Relaxed structures: In0.25Ga0.75As/In0.625Al0.375As on InP(001)

Each layer is strained to the substrate's lattice, and an alloy is one quasirandom cell.

A superlattice of the two layers (Al7As48Ga17In24), relaxed in r2SCAN:
96
Lattice="8.3226 0 0 0 8.3226 0 0 0 34.8159" pbc="T T T"
Ga 4.202 0.001 0.748
In 8.288 0.001 0.691
Ga 8.289 4.159 0.729
Ga 4.193 4.16 0.754
As 2.073 4.16 2.017
As 2.168 0.003 2.078
As 6.166 0.01 2.236
As 6.246 4.154 2.174
In 2.091 2.098 3.593
Ga 6.228 2.094 3.599
In 2.092 6.226 3.585
Ga 6.23 6.231 3.558
As 8.229 2.079 5.043
As 4.275 6.233 5.024
As 8.21 6.245 5.005
As 4.253 2.089 5.064
Ga 4.214 4.179 6.374
Ga 8.266 4.18 6.37
Ga 4.216 8.304 6.382
Ga 8.268 8.305 6.377
As 2.089 4.251 7.639
As 2.08 8.231 7.663
As 6.244 0 7.801
As 6.229 4.162 7.777
In 2.1 2.092 9.119
Ga 6.23 2.095 9.132
Ga 2.097 6.227 9.101
Ga 6.233 6.228 9.125
As 8.315 6.161 10.439
As 8.219 2.164 10.528
As 4.178 6.245 10.503
As 4.271 2.075 10.591
Ga 4.211 4.18 11.891
Ga 8.266 4.184 11.895
Ga 4.22 8.302 11.914
In 8.268 8.3 11.948
As 2.079 4.164 13.135
As 6.233 4.186 13.344
As 2.198 8.321 13.263
As 6.126 8.305 13.468
In 2.117 2.123 14.742
In 2.118 6.202 14.749
Ga 6.198 2.118 14.758
Ga 6.196 6.209 14.788
As 8.228 2.083 16.134
As 8.233 6.241 16.147
As 4.251 2.194 16.257
As 4.245 6.129 16.272
In 4.188 0.002 17.712
In 8.292 0.002 17.707
Al 4.191 4.159 17.714
In 8.294 4.16 17.711
As 2.189 4.159 19.129
As 2.078 0.002 19.247
As 6.132 4.16 19.176
As 6.242 0.001 19.294
In 2.12 2.118 20.774
In 6.206 2.119 20.78
In 2.121 6.205 20.77
In 6.206 6.204 20.778
As 8.314 2.193 22.29
As 8.315 6.13 22.289
As 4.174 2.081 22.407
As 4.173 6.241 22.406
Al 4.194 0 23.733
In 8.276 0 23.725
Al 4.191 4.161 23.729
Al 8.285 4.161 23.723
As 2.076 4.161 24.973
As 2.182 0 25.085
As 6.237 4.161 25.15
As 6.125 0 25.26
In 2.115 2.117 26.577
Al 6.209 2.111 26.573
In 2.116 6.205 26.577
Al 6.209 6.211 26.572
As 8.224 2.079 27.959
As 8.224 6.243 27.959
As 4.264 2.187 28.072
As 4.265 6.135 28.071
In 4.192 -0.001 29.525
In 8.293 -0.001 29.527
Al 4.193 4.161 29.516
In 8.294 4.162 29.524
As 2.195 4.161 30.934
As 6.128 4.161 30.984
As 2.082 0 31.063
As 6.243 0 31.115
In 2.128 2.124 32.583
In 6.206 2.125 32.594
In 2.128 6.199 32.583
In 6.206 6.197 32.592
As 8.32 2.2 34.091
As 8.318 6.121 34.094
As 4.177 2.085 34.221
As 4.179 6.238 34.225
